Relaxed surfaces of PtIr2 (P-3m1)

Miller indices refer to the conventional cell with roughly a = 2.7 Å, c = 13.5 Å. A slab's termination, or an adsorbate's site, needn't be the most stable one. Unless it was free, the lattice is the bulk crystal's, which may come from another functional.

A (0001) slab (4 Ir and 2 Pt atoms), relaxed in RPBE:
6
Lattice="2.7683 0 0 -1.3841 2.3974 0 0 0 25.5585" pbc="T T F"
Pt 0 1.598 7.16
Ir 0 0 9.479
Ir 1.384 0.799 11.651
Ir 0 1.598 13.908
Ir 0 0 16.08
Pt 1.384 0.799 18.398

A (0001) slab with H added as an adsorbate (1 H, 28 Ir and 14 Pt atoms), relaxed in RPBE with the first 21 atoms held:
43
Lattice="-1.3841 7.1922 0 -6.9207 2.3974 0 0 0 25.5585" pbc="T T F"
Pt -2.768 1.598 5.91
Pt -6.921 3.996 5.91
Pt -4.152 3.996 5.91
Pt -1.384 3.996 5.91
Pt -5.537 6.393 5.91
Pt -2.768 6.393 5.91
Pt -6.921 8.79 5.91
Ir 0 0 8.229
Ir -4.152 2.397 8.229
Ir -1.384 2.397 8.229
Ir -5.537 4.795 8.229
Ir -2.768 4.795 8.229
Ir -6.921 7.192 8.229
Ir -4.152 7.192 8.229
Ir -1.384 0.799 10.401
Ir -5.537 3.197 10.401
Ir -2.768 3.197 10.401
Ir -6.921 5.594 10.401
Ir -4.152 5.594 10.401
Ir -1.384 5.594 10.401
Ir -5.537 7.991 10.401
Ir -2.76 1.592 12.643
Ir -5.536 6.403 12.643
Ir -2.778 6.389 12.643
Ir -6.919 3.995 12.663
Ir -4.154 3.994 12.663
Ir -1.384 3.996 12.653
Ir -6.921 8.792 12.663
Ir -6.914 2.401 14.838
Ir -4.159 2.401 14.838
Ir -1.387 2.398 14.826
Ir -5.537 4.787 14.838
Ir -2.766 4.797 14.826
Ir -6.92 7.189 14.826
Ir -4.152 7.192 14.825
Pt -1.387 0.799 17.143
Pt -2.762 3.192 17.144
Pt -6.92 5.601 17.144
Pt -4.151 5.597 17.143
Pt -1.391 5.591 17.144
Pt -5.535 7.989 17.143
Pt -5.537 3.197 17.256
H -5.537 3.197 18.824

A (0001) slab with H added as an adsorbate (1 H, 28 Ir and 14 Pt atoms), relaxed in RPBE with the first 21 atoms held:
43
Lattice="-1.3841 7.1922 0 -6.9207 2.3974 0 0 0 25.5585" pbc="T T F"
Pt -2.768 1.598 5.91
Pt -6.921 3.996 5.91
Pt -4.152 3.996 5.91
Pt -1.384 3.996 5.91
Pt -5.537 6.393 5.91
Pt -2.768 6.393 5.91
Pt -6.921 8.79 5.91
Ir 0 0 8.229
Ir -4.152 2.397 8.229
Ir -1.384 2.397 8.229
Ir -5.537 4.795 8.229
Ir -2.768 4.795 8.229
Ir -6.921 7.192 8.229
Ir -4.152 7.192 8.229
Ir -1.384 0.799 10.401
Ir -5.537 3.197 10.401
Ir -2.768 3.197 10.401
Ir -6.921 5.594 10.401
Ir -4.152 5.594 10.401
Ir -1.384 5.594 10.401
Ir -5.537 7.991 10.401
Ir -2.768 1.598 12.657
Ir -6.919 3.994 12.655
Ir -4.152 3.998 12.655
Ir -1.388 3.996 12.651
Ir -5.539 6.392 12.655
Ir -2.766 6.396 12.651
Ir -6.919 8.787 12.651
Ir -0.006 0.002 14.833
Ir -4.152 2.398 14.826
Ir -1.384 2.397 14.826
Ir -5.537 4.795 14.825
Ir -2.767 4.789 14.833
Ir -6.916 7.196 14.833
Ir -4.153 7.192 14.826
Pt -5.549 3.203 17.144
Pt -6.908 5.601 17.144
Pt -4.152 5.579 17.144
Pt -1.384 5.594 17.145
Pt -1.364 0.786 17.19
Pt -2.766 3.221 17.19
Pt -5.558 7.981 17.19
H -2.768 1.598 18.136

A (0001) slab with H added as an adsorbate (1 H, 28 Ir and 14 Pt atoms), relaxed in RPBE with the first 21 atoms held:
43
Lattice="-1.3841 7.1922 0 -6.9207 2.3974 0 0 0 25.5585" pbc="T T F"
Pt -2.768 1.598 5.91
Pt -6.921 3.996 5.91
Pt -4.152 3.996 5.91
Pt -1.384 3.996 5.91
Pt -5.537 6.393 5.91
Pt -2.768 6.393 5.91
Pt -6.921 8.79 5.91
Ir 0 0 8.229
Ir -4.152 2.397 8.229
Ir -1.384 2.397 8.229
Ir -5.537 4.795 8.229
Ir -2.768 4.795 8.229
Ir -6.921 7.192 8.229
Ir -4.152 7.192 8.229
Ir -1.384 0.799 10.401
Ir -5.537 3.197 10.401
Ir -2.768 3.197 10.401
Ir -6.921 5.594 10.401
Ir -4.152 5.594 10.401
Ir -1.384 5.594 10.401
Ir -5.537 7.991 10.401
Ir -5.537 6.393 12.646
Ir -2.765 1.598 12.654
Ir -6.92 3.998 12.658
Ir -4.154 3.993 12.654
Ir -1.386 3.999 12.654
Ir -2.771 6.392 12.658
Ir -6.919 8.789 12.658
Ir 0 0 14.828
Ir -4.155 2.397 14.831
Ir -1.382 2.395 14.831
Ir -5.536 4.792 14.831
Ir -2.767 4.797 14.831
Ir -6.923 7.193 14.831
Ir -4.15 7.194 14.831
Pt -2.768 3.197 17.149
Pt -6.923 5.609 17.144
Pt -4.165 5.585 17.144
Pt -5.522 7.985 17.144
Pt -1.399 0.81 17.195
Pt -5.519 3.204 17.195
Pt -1.386 5.575 17.195
H 0 0 18.149

A (0001) slab with O2H added as an adsorbate (1 H, 28 Ir, 2 O and 14 Pt atoms), relaxed in RPBE with the first 21 atoms held:
45
Lattice="-1.3841 7.1922 0 -6.9207 2.3974 0 0 0 25.5585" pbc="T T F"
Pt -2.768 1.598 5.91
Pt -6.921 3.996 5.91
Pt -4.152 3.996 5.91
Pt -1.384 3.996 5.91
Pt -5.537 6.393 5.91
Pt -2.768 6.393 5.91
Pt -6.921 8.79 5.91
Ir 0 0 8.229
Ir -4.152 2.397 8.229
Ir -1.384 2.397 8.229
Ir -5.537 4.795 8.229
Ir -2.768 4.795 8.229
Ir -6.921 7.192 8.229
Ir -4.152 7.192 8.229
Ir -1.384 0.799 10.401
Ir -5.537 3.197 10.401
Ir -2.768 3.197 10.401
Ir -6.921 5.594 10.401
Ir -4.152 5.594 10.401
Ir -1.384 5.594 10.401
Ir -5.537 7.991 10.401
Ir -5.535 6.398 12.648
Ir -2.773 6.393 12.647
Ir -2.768 1.594 12.651
Ir -6.92 3.996 12.664
Ir -4.155 3.994 12.664
Ir -1.386 3.996 12.65
Ir -6.921 8.794 12.663
Ir -6.913 2.401 14.846
Ir -1.387 2.398 14.818
Ir -5.539 4.785 14.847
Ir -2.766 4.797 14.821
Ir -6.919 7.19 14.819
Ir -4.151 7.192 14.816
Ir -4.166 2.408 14.856
Pt -1.389 0.798 17.136
Pt -2.746 3.192 17.133
Pt -6.924 5.606 17.134
Pt -4.145 5.599 17.14
Pt -1.385 5.587 17.135
Pt -5.525 7.979 17.135
Pt -5.524 3.196 17.245
O -5.579 3.085 19.293
O -4.922 4.181 19.949
H -5.673 4.79 20.118
